Relaxed surfaces of TiGe2O6 (P42/mnm)

Miller indices refer to the conventional cell with roughly a = 4.5 Å, c = 8.7 Å. A slab's termination, or an adsorbate's site, needn't be the most stable one. Unless it was free, the lattice is the bulk crystal's, which may come from another functional.

A (110) slab (16 Ge, 48 O and 8 Ti atoms), relaxed in r2SCAN:
72
Lattice="6.329 0 0 0 8.7139 0 0 0 26.6949" pbc="T T F"
O 0 0 7.35
O 0 2.857 7.255
O 0 5.857 7.255
Ti 0 4.357 8.225
Ge 0 1.457 8.405
O 1.98 1.519 8.443
O 4.349 1.519 8.443
O 1.98 7.195 8.443
O 4.349 7.195 8.443
Ge 0 7.257 8.405
O 2.005 4.357 8.491
O 4.324 4.357 8.491
Ti 3.165 0 8.728
Ge 3.165 2.923 8.799
Ge 3.165 5.791 8.799
O 0 0 9.771
O 0 2.838 9.751
O 0 5.876 9.751
O 3.165 0 10.543
O 3.165 2.872 10.587
O 3.165 5.841 10.587
Ti 0 0 11.634
Ge 0 2.904 11.569
Ge 0 5.81 11.569
O 1.261 1.485 11.747
O 5.068 1.485 11.747
O 1.205 4.357 11.725
O 5.124 4.357 11.725
O 1.261 7.229 11.747
O 5.068 7.229 11.747
Ge 3.165 1.46 11.846
Ge 3.165 7.254 11.846
Ti 3.165 4.357 11.972
O 3.165 0 12.966
O 3.165 2.859 13.082
O 3.165 5.854 13.082
O 0 2.859 13.613
O 0 5.854 13.613
O 0 0 13.729
Ti 0 4.357 14.723
Ge 0 1.46 14.849
Ge 0 7.254 14.849
O 1.903 1.485 14.947
O 4.426 1.485 14.947
O 1.903 7.229 14.947
O 4.426 7.229 14.947
O 1.96 4.357 14.97
O 4.369 4.357 14.97
Ti 3.165 0 15.061
Ge 3.165 2.904 15.126
Ge 3.165 5.81 15.126
O 0 2.872 16.108
O 0 5.841 16.108
O 0 0 16.152
O 3.165 0 16.924
O 3.165 2.838 16.944
O 3.165 5.876 16.944
Ge 0 2.923 17.896
Ge 0 5.791 17.896
Ti 0 0 17.967
O 1.16 4.357 18.204
O 5.169 4.357 18.204
O 1.184 1.519 18.252
Ge 3.165 1.457 18.29
O 5.145 1.519 18.252
O 1.184 7.195 18.252
O 5.145 7.195 18.252
Ge 3.165 7.257 18.29
Ti 3.165 4.357 18.47
O 3.165 0 19.345
O 3.165 2.857 19.44
O 3.165 5.857 19.44

A (100) slab (12 Ge, 36 O and 6 Ti atoms), relaxed in r2SCAN:
54
Lattice="4.4753 0 0 0 8.7139 0 0 0 27.657" pbc="T T F"
O 0.632 1.525 7.274
O 0.643 4.357 7.317
O 0.632 7.189 7.274
Ti 0.179 0 8.145
Ge 0.107 2.931 8.303
Ge 0.107 5.782 8.303
O 3.478 1.527 9.007
O 3.478 7.187 9.007
O 3.53 4.357 9.068
O 1.371 0 9.591
O 1.331 2.886 9.65
O 1.331 5.828 9.65
Ge 2.292 1.457 10.425
Ge 2.292 7.256 10.425
Ti 2.314 4.357 10.54
O 3.125 0 11.262
O 3.173 2.859 11.355
O 3.173 5.855 11.355
O 0.937 1.485 11.821
O 0.937 7.229 11.821
O 0.882 4.357 11.897
Ti 0.061 0 12.663
Ge 0.046 2.905 12.733
Ge 0.046 5.809 12.733
O 3.624 1.484 13.576
O 3.648 4.357 13.566
O 3.624 7.229 13.576
O 1.41 0 14.091
O 1.387 2.873 14.081
O 1.387 5.841 14.081
Ge 2.284 1.452 14.924
Ge 2.284 7.262 14.924
Ti 2.299 4.357 14.994
O 3.12 0 15.76
O 3.174 2.872 15.836
O 3.174 5.842 15.836
O 0.935 1.498 16.302
O 0.935 7.215 16.302
O 0.888 4.357 16.395
Ti 0.076 0 17.117
Ge 0.054 2.899 17.232
Ge 0.054 5.814 17.232
O 3.568 1.471 18.007
O 3.568 7.243 18.007
O 3.609 4.357 18.066
O 1.293 0 18.589
O 1.241 2.83 18.65
O 1.241 5.884 18.65
Ge 2.344 1.426 19.354
Ge 2.344 7.288 19.354
Ti 2.417 4.357 19.512
O 2.881 0 20.34
O 2.869 2.832 20.383
O 2.869 5.881 20.383

A (101) slab (12 Ge, 36 O and 6 Ti atoms), relaxed in r2SCAN:
54
Lattice="4.4753 0 0 0 9.7959 0 0 0 25.5949" pbc="T T F"
O 0.531 4.575 7.238
O 1.707 9.473 7.238
O 3.489 1.709 7.357
O 3.224 6.607 7.357
Ge 4.368 3.074 7.891
Ge 2.345 7.972 7.891
Ti 2.289 0.832 8.58
Ti 4.424 5.729 8.58
O 1.305 2.486 8.773
O 0.933 7.384 8.773
O 3.4 4.072 8.997
O 3.313 8.97 8.997
O 0.933 0.15 10.039
O 1.305 5.048 10.039
O 3.185 1.745 10.19
Ge 2.204 3.382 10.232
O 3.528 6.643 10.19
Ge 0.034 8.28 10.232
O 0.895 2.724 11.348
O 1.342 7.622 11.348
Ge 0.015 1.068 11.424
Ge 2.223 5.966 11.424
O 3.067 4.305 11.59
O 3.646 9.203 11.59
O 1.352 0.486 12.721
O 0.885 5.384 12.721
Ti 0 3.662 12.797
Ti 2.238 8.56 12.797
O 3.59 1.941 12.874
O 3.123 6.839 12.874
O 1.408 3.02 14.005
O 0.83 7.918 14.005
Ge 2.253 1.359 14.171
O 3.58 4.6 14.247
Ge 4.46 6.257 14.171
O 3.133 9.498 14.247
O 0.947 0.681 15.405
Ge 2.272 3.942 15.363
O 1.29 5.579 15.405
Ge 4.441 8.84 15.363
O 3.17 2.276 15.555
O 3.543 7.174 15.555
O 1.075 3.252 16.598
O 1.162 8.15 16.598
O 3.171 4.838 16.822
O 3.542 9.736 16.822
Ti 0.052 1.595 17.015
Ti 2.186 6.493 17.015
Ge 0.107 4.25 17.704
Ge 2.13 9.148 17.704
O 1.251 0.717 18.238
O 0.986 5.615 18.238
O 3.945 2.749 18.357
O 2.768 7.647 18.357

A (211) slab (24 Ge, 72 O and 12 Ti atoms), relaxed in r2SCAN:
108
Lattice="9.7959 0 0 4.0891 9.1335 0 0 0 27.4321" pbc="T T F"
O 5.737 7.392 7.318
O 8.175 2.006 7.894
O 6.541 4.803 7.875
O 8.717 6.455 7.959
Ge 7.447 3.51 8.506
Ti 7.025 6.563 8.464
Ge 4.604 7.975 8.496
O 1.09 0.568 8.634
O 11.305 5.454 8.728
O 12.71 8.18 8.808
Ti 9.717 2.102 8.917
O 9.14 3.974 8.887
O 3.973 4.192 9.347
O 7.632 8.639 9.305
O 1.786 2.708 9.386
Ge 9.641 5.733 9.368
Ge 2.598 1.054 9.701
O 5.374 7.035 9.77
O 6.634 2.992 9.995
Ge 2.306 4.506 10.03
O 10.099 7.491 9.956
O 4.312 1.585 10.11
O 7.884 5.898 10.224
Ge 9.154 9.018 10.345
Ti 11.922 7.835 10.492
O 9.131 1.768 10.591
O 6.806 0.478 10.696
Ti 4.808 3.446 10.706
O 3.019 6.197 10.765
O 10.463 4.841 10.933
O 1.922 0.663 11.305
O 3.782 8.433 11.439
Ge 7.38 2.112 11.516
O 5.547 5.067 11.454
Ge 4.669 6.748 11.457
O 3.11 3.61 11.608
O 8.077 3.842 11.997
Ge 7.275 5.572 11.956
O 8.623 8.618 11.993
Ge 10.021 0.967 12.142
O 6.328 7.203 12.2
O 5.769 2.425 12.297
O 11.202 7.481 12.563
O 10.672 2.661 12.669
Ti 9.835 4.416 12.657
O 8.352 1.292 12.847
O 8.88 6.099 12.757
Ti 6.878 8.932 12.94
O 3.95 6.375 13.176
O 3.469 1.562 13.383
Ge 2.578 3.224 13.389
O 11.523 4.91 13.45
Ge 9.581 7.771 13.425
O 1.067 0.155 13.583
O 6.685 5.146 13.849
O 6.025 0.391 13.982
Ge 5.173 2.077 14.043
O 4.282 3.739 14.049
Ge 12.055 6.663 14.007
O 7.891 8.06 14.256
Ti 4.962 5.502 14.492
O 9.196 4.009 14.585
O 12.757 8.335 14.675
Ti 7.712 0.885 14.775
O 6.875 2.64 14.763
O 10.434 6.954 14.869
O 1.982 2.876 15.135
O 5.512 7.232 15.232
Ge 7.526 4.334 15.29
O 9.47 1.459 15.435
O 3.218 5.817 15.439
Ge 4.565 8.862 15.476
O 4.641 1.691 15.824
Ge 10.167 3.189 15.916
O 2.204 0.234 15.978
O 8.059 6.001 15.993
Ge 7.171 7.686 15.975
O 5.829 4.639 16.127
O 7.084 0.46 16.499
Ti 2.944 1.855 16.727
O 10.741 4.823 16.736
O 8.822 8.237 16.667
O 8.417 3.533 16.841
Ti 9.715 6.6 16.94
Ge 2.687 5.416 17.087
O 3.957 8.537 17.208
O 3.439 3.716 17.322
Ge 5.445 0.795 17.402
O 1.118 2.309 17.438
O 11.538 6.944 17.476
Ge 5.154 4.247 17.731
O 6.467 7.4 17.663
O 5.965 2.593 18.046
O 3.779 1.109 18.085
O 4.208 5.795 18.127
Ge 11.996 8.701 18.064
O 8.407 1.327 18.545
Ti 7.83 3.199 18.515
O 8.927 6.255 18.624
O 10.332 8.981 18.704
O 6.661 4.733 18.798
Ge 10.1 1.791 18.926
Ge 7.237 6.459 18.936
Ti 4.815 7.871 18.969
O 9.373 3.295 19.538
O 12.919 7.979 19.473
O 1.211 0.498 19.557
O 6.104 7.043 20.114
